Relaxed structures: amorphous Co72B14Fe14

A learned potential made each cell by melting and quenching, and DFT then relaxed it at 0 K.

A cell of the glass, with its volume free (14 B, 72 Co and 14 Fe atoms), relaxed in r2SCAN:
100
Lattice="10.0947 0 0 0 10.0947 0 0 0 10.0947" pbc="T T T"
Co 0.314 0.168 0.133
Co 8.246 1.395 0.323
Co 1.925 2.178 0.31
Co 3.116 4.143 0.47
Fe 1.502 6.072 0.577
Co 8.969 3.802 0.741
B 5.19 4.729 0.911
Fe 5.883 0.988 0.998
B 3.687 1.101 1.104
Co 7.786 7.639 1.092
Co 4.003 8.987 1.135
B 8.695 9.614 1.277
Co 7.317 5.247 1.525
Co 5.385 6.787 1.473
Co 9.553 6.006 1.697
B 3.087 7.259 1.719
Fe 1.91 0.237 1.787
Co 4.767 2.908 1.791
Co 0.997 4.056 1.813
Co 0.188 8.358 2.014
Fe 9.867 1.847 2.108
Co 7.295 2.697 2.113
B 7.735 0.672 2.26
Fe 6.202 9.06 2.286
Co 3.601 5.25 2.418
Co 2.478 2.456 2.527
Co 4.182 0.398 3.003
Co 1.574 6.599 2.982
Co 8.806 4.046 3.206
Co 5.868 4.605 3.153
Co 2.366 8.724 3.347
Co 8.344 9.011 3.26
B 0.356 5.101 3.388
Co 6.761 6.969 3.529
Fe 4.431 7.618 3.486
Co 0.347 0.147 3.705
Co 6.131 1.41 3.657
Co 9.175 6.731 3.894
Co 4.09 3.04 3.977
B 7.228 3.135 4.099
B 0.409 8.219 4.095
Co 8.457 1.327 4.17
Co 2.148 4.629 4.248
Co 0.575 2.753 4.264
Co 2.359 1 4.423
Fe 6.333 9.327 4.804
Co 7.451 5.078 4.92
Fe 4.465 5.323 4.968
Co 9.894 4.866 5.249
Co 2.682 6.916 5.201
Co 3.77 9.169 5.254
Co 4.568 1.152 5.351
Co 5.837 3.311 5.471
Co 1.458 9.077 5.624
Co 9.01 9.215 5.599
Co 2.68 2.898 5.828
Co 8.396 2.968 5.848
Co 7.663 7.196 5.775
Co 0.36 1.103 5.936
Co 5.215 7.525 5.879
Fe 0.337 7.033 6.007
Co 6.793 1.131 6.211
Co 1.738 5.051 6.693
B 4.386 4.089 6.768
Fe 2.638 0.68 6.926
Co 0.355 3.235 6.862
Co 6.072 5.433 6.86
Co 8.695 5.154 7.199
Fe 3.717 6.078 7.304
Co 7.093 9.029 7.288
Co 4.741 2.177 7.359
Co 8.732 0.916 7.521
Co 2.929 8.315 7.542
Co 4.899 9.853 7.545
Co 6.705 3.404 7.699
B 7.313 6.668 7.749
Co 9.059 7.638 7.726
Co 0.63 9.313 7.878
Fe 2.67 3.105 8.18
Co 5.416 7.506 8.178
Co 1.228 6.71 8.33
Co 0.813 1.556 8.358
Co 8.751 3.074 8.569
Co 6.59 1.124 8.701
Co 4.65 4.415 8.773
B 2.577 5.191 8.881
Co 0.765 4.202 9.166
B 7.483 7.655 9.154
B 4.089 8.708 9.208
Co 2.865 0.32 9.269
Co 8.352 9.455 9.289
Fe 6.358 5.809 9.521
Co 8.725 5.755 9.468
Co 4.399 2.133 9.617
Co 3.732 6.664 9.819
Co 6.063 9.018 9.85
Co 9.855 7.793 9.93
B 10.076 2.308 10.039
Co 6.57 3.356 10.07
Fe 2.003 8.403 10.058

A cell of the glass, with its volume free (14 B, 72 Co and 14 Fe atoms), relaxed in r2SCAN:
100
Lattice="10.0989 0 0 0 10.0989 0 0 0 10.0989" pbc="T T T"
Co 7.289 7.464 0.094
Co 2.72 9.931 0.063
Co 5.072 0.561 0.301
Co 3.474 6.277 0.279
B 8.921 0.777 0.471
Co 4.798 8.304 0.51
Co 7.216 2.043 0.617
Co 9.561 2.826 0.801
Co 3.525 3.999 0.817
Co 7.722 4.563 0.765
Co 7.118 9.693 0.839
Co 1.414 7.046 0.902
Fe 9.57 8.716 1.026
Co 5.768 6.251 1.553
Co 0.744 0.849 1.655
Co 3.652 1.796 1.743
Co 0.022 5.134 1.823
Co 5.613 3.463 1.866
Co 8.282 6.512 1.99
Co 1.729 8.951 2.035
Co 1.554 3.006 2.166
Co 2.35 5.337 2.283
Co 3.949 9.682 2.252
Co 3.604 7.289 2.399
Fe 8.519 0.726 2.541
Co 6.024 1.151 2.474
Co 5.958 8.472 2.588
B 6.932 4.858 2.694
Co 7.867 3.043 2.847
B 3.495 3.644 2.845
B 9.762 3.564 2.862
Co 8.346 8.472 3.083
Fe 0.591 6.964 3.286
Co 4.664 5.2 3.42
Co 2.207 0.894 3.695
B 6.965 9.954 3.713
Co 6.797 6.449 3.856
Fe 0.35 9.349 3.933
Fe 10.063 1.917 3.979
Co 4.673 2.429 3.986
Co 8.832 5.073 4.021
B 2.612 2.838 4.119
Co 1.086 4.356 4.157
Fe 2.748 8.609 4.187
Co 4.977 10.005 4.329
Co 2.639 6.143 4.5
Co 4.7 7.477 4.534
Fe 6.401 4.05 4.707
Co 7.036 1.674 4.759
B 8.464 3.19 4.869
Co 6.798 8.404 4.962
Co 9.059 7.442 5.108
Fe 8.519 10.001 5.199
B 0.316 5.907 5.268
B 5.267 5.75 5.39
Co 3.745 4.102 5.539
B 0.7 0.706 5.573
Fe 3.492 1.125 5.688
Co 1.502 2.596 5.782
B 1.843 9.578 5.767
Co 1.452 7.554 6.049
Co 7.482 5.858 6.069
Co 9.635 4.221 6.247
Co 9.283 1.814 6.319
Co 3.724 8.911 6.385
Co 6.07 10.003 6.5
Co 5.427 2.287 6.556
Co 1.747 4.99 6.561
Co 7.534 3.338 6.742
Co 3.602 6.448 6.716
Co 5.712 7.406 6.767
Fe 10.007 9.28 6.989
Co 7.856 8.215 7.084
B 8.017 0.342 7.239
Fe 5.455 4.744 7.256
Co 9.728 6.503 7.301
Co 3.223 2.72 7.431
Co 1.904 0.57 7.562
Co 4.214 0.554 8.123
Co 0.866 2.904 8.103
B 0.63 4.96 8.222
Co 7.415 5.947 8.4
Co 6.534 1.157 8.493
Fe 8.786 1.88 8.625
Fe 3.285 4.681 8.567
Co 1.848 6.516 8.55
Co 3.294 8.329 8.576
B 8.878 7.707 8.75
Co 5.978 8.975 8.659
Co 9.009 4.203 8.763
Co 5.102 6.757 8.837
Co 6.827 3.457 8.865
Co 0.79 8.495 9.045
Co 8.445 9.586 9.02
Co 4.695 2.612 9.348
Co 0.514 0.665 9.437
Co 2.313 2.183 9.819
Co 5.476 4.841 9.888
Fe 9.614 6.213 9.856
Co 1.317 4.443 10.079

A cell of the glass, with its volume free (14 B, 72 Co and 14 Fe atoms), relaxed in r2SCAN:
100
Lattice="10.1093 0 0 0 10.1093 0 0 0 10.1093" pbc="T T T"
B 9.429 6.201 0.234
B 1.069 1.182 0.259
Co 2.758 9.544 0.278
Co 3.088 1.685 0.386
Fe 9.814 9.637 0.433
Fe 5.136 2.786 0.456
Co 7.77 3.18 0.763
Co 3.02 7.092 0.764
Co 3.386 4.559 0.948
Fe 7.558 7.284 0.935
Co 6.162 4.823 1.098
Fe 5.091 8.15 1.082
Fe 1.534 3.09 1.331
Fe 1.137 5.534 1.327
Co 5.147 0.465 1.501
Co 7.593 0.931 1.484
B 4.644 6.062 1.475
Co 9.69 1.777 1.621
B 1.387 8.838 1.574
Co 8.514 5.261 1.691
Co 10.026 7.468 1.672
Co 1.608 0.703 2.169
B 1.91 7.431 2.422
Co 6.826 9.031 2.447
Co 6.127 2.451 2.605
Co 3.322 9.044 2.592
Co 3.647 2.233 2.659
B 8.218 2.594 2.807
Fe 6.203 6.457 2.835
Co 9.134 9.554 2.896
Co 4.716 4.325 2.971
B 9.857 5.67 3.009
Co 9.899 3.687 3.063
Co 3.569 6.531 3.134
Co 2.276 4.46 3.321
Co 8.426 7.198 3.304
B 1.627 2.463 3.409
Fe 7.285 4.36 3.652
Co 1.116 8.988 3.73
Co 4.98 0.406 3.836
Co 7.51 0.997 3.903
Co 1.121 6.55 3.983
Co 5.148 8.085 4.019
Co 0.117 1.258 4.131
Co 2.655 0.882 4.443
Co 7.205 8.848 4.711
Co 5.219 5.442 4.933
Co 5.826 2.8 4.989
Co 3.477 3.389 5.009
Fe 9.238 5.217 4.996
Co 3.161 8.638 4.976
Co 8.651 2.747 5.081
Co 0.961 3.466 5.21
Co 7.18 6.555 5.234
Co 9.425 7.946 5.223
B 4.275 1.511 5.571
Fe 3 6.071 5.59
B 1.352 7.853 5.551
Co 8.821 0.143 5.769
Co 6.212 0.561 5.814
Co 1.184 9.922 6.008
Fe 7.223 4.212 6.383
Co 0.765 6.083 6.4
Co 5.192 8.022 6.378
Co 2.523 1.968 6.718
Co 0.083 1.747 6.825
Co 3.785 10.059 6.916
Fe 4.443 4.43 6.96
Co 7.636 8.242 6.975
Co 7.661 1.947 7.196
Fe 1.887 4.245 7.236
Co 8.659 6.244 7.184
Co 2.519 7.94 7.213
Co 9.493 3.948 7.379
Co 6.227 6.017 7.358
Co 0.106 8.287 7.385
Co 5.079 2.026 7.469
B 4.251 6.604 7.459
Co 6.146 9.78 7.848
Co 8.656 9.977 8.183
Co 1.367 0.158 8.443
B 3.241 1.419 8.458
Co 6.169 3.804 8.638
Co 2.763 5.97 8.647
Co 0.372 5.854 8.721
Fe 1.319 2.531 8.846
B 8.12 3.31 8.791
Co 4.11 8.238 8.846
Co 3.535 3.492 8.878
Co 6.384 7.604 8.99
Co 8.92 7.795 9.217
Co 6.791 1.573 9.338
Co 9.293 1.715 9.337
Co 7.846 5.369 9.303
Co 4.699 0.332 9.391
Co 4.944 5.775 9.451
Co 1.309 7.913 9.463
B 1.762 4.413 9.631
Co 9.83 3.997 10.061
Co 7.154 9.474 10.069

A cell of the glass, with its volume free (14 B, 72 Co and 14 Fe atoms), relaxed in r2SCAN:
100
Lattice="10.1032 0 0 0 10.1032 0 0 0 10.1032" pbc="T T T"
Co 5.427 9.841 0.234
Co 3.601 7.897 0.331
Co 3.967 3.718 0.467
Co 0.499 0.285 0.71
Co 7.807 5.624 0.904
Co 6.554 7.705 0.855
B 1.467 8.176 0.935
Co 8.133 9.531 0.917
Co 4.982 5.882 1.093
Co 7.114 1.579 1.21
Co 2.194 2.075 1.167
Co 6.249 3.774 1.324
Fe 2.655 5.859 1.339
Co 3.099 9.935 1.289
Co 8.639 3.383 1.629
Co 0.354 6.498 1.622
Co 0.823 4.072 1.669
B 8.531 7.33 1.713
Co 4.677 1.71 1.905
B 0.324 2.115 1.961
Co 9.937 8.706 2.242
Co 6.25 9.795 2.484
Co 3.12 3.769 2.583
Fe 8.933 0.908 2.665
Fe 4.739 7.843 2.661
Co 6.481 6.064 2.841
Co 2.239 7.887 2.766
Co 1.337 0.311 2.888
B 7.396 4.259 2.91
Co 8.878 5.634 3.221
Co 5.212 4.086 3.413
Co 7.713 8.143 3.39
Co 6.733 2.313 3.472
Co 1.476 5.284 3.511
Co 3.71 9.836 3.548
Co 1.335 2.68 3.677
Co 3.79 5.83 3.73
B 5.426 0.786 3.881
Fe 9.249 3.394 3.92
Co 0.266 7.205 3.993
Fe 3.699 2.045 4.256
Co 7.612 0.35 4.535
B 9.74 1.38 4.564
B 1.781 8.943 4.571
Co 9.769 9.318 4.654
Co 7.18 4.608 4.868
Fe 5.822 6.693 4.945
Co 3.356 7.707 4.992
Co 5.668 9.091 4.994
Co 1.625 0.816 5.06
Co 2.696 3.993 5.392
B 2.362 5.96 5.379
B 7.725 8.612 5.405
Fe 0.246 5.067 5.513
Co 8.445 6.608 5.54
Co 7.937 2.383 5.643
Co 5.087 3.771 5.714
Fe 5.546 1.432 5.797
Fe 3.482 9.758 5.934
Co 0.578 2.729 6.052
Co 1.085 7.415 6.079
Co 9.533 0.662 6.416
Co 4.139 5.983 6.56
B 4.717 8.043 6.553
Co 3.106 1.791 6.77
Co 8.426 4.447 6.844
Fe 7.284 0.131 6.941
Co 6.663 7.779 6.91
Co 1.276 9.562 6.954
Co 6.317 5.369 7.079
Co 9.077 8.408 7.051
B 2.039 3.36 7.422
Co 1.965 5.401 7.38
Co 6.515 2.966 7.534
B 4.844 1.862 7.741
Co 9.827 6.243 7.745
Co 3.037 7.893 7.708
Co 8.793 2.208 7.825
Fe 5.017 9.859 7.902
B 2.903 0.023 7.961
Co 4.034 3.753 7.953
Co 0.161 3.924 8.077
B 0.7 8.022 8.135
Co 1.226 1.556 8.367
Co 7.734 6.364 8.708
Co 9.496 10.029 8.722
Fe 5.312 7.385 8.81
Co 7.367 8.76 8.926
Co 3.636 5.775 9.073
Co 7.41 0.99 9.162
Co 5.839 4.844 9.276
Co 1.767 9.236 9.339
Co 3.472 1.343 9.392
Co 7.872 3.703 9.445
Co 1.53 6.71 9.447
Co 1.939 3.94 9.538
Fe 5.576 2.312 9.637
Co 9.825 5.146 9.943
Co 9.488 7.8 9.884
Fe 9.864 2.36 10.014
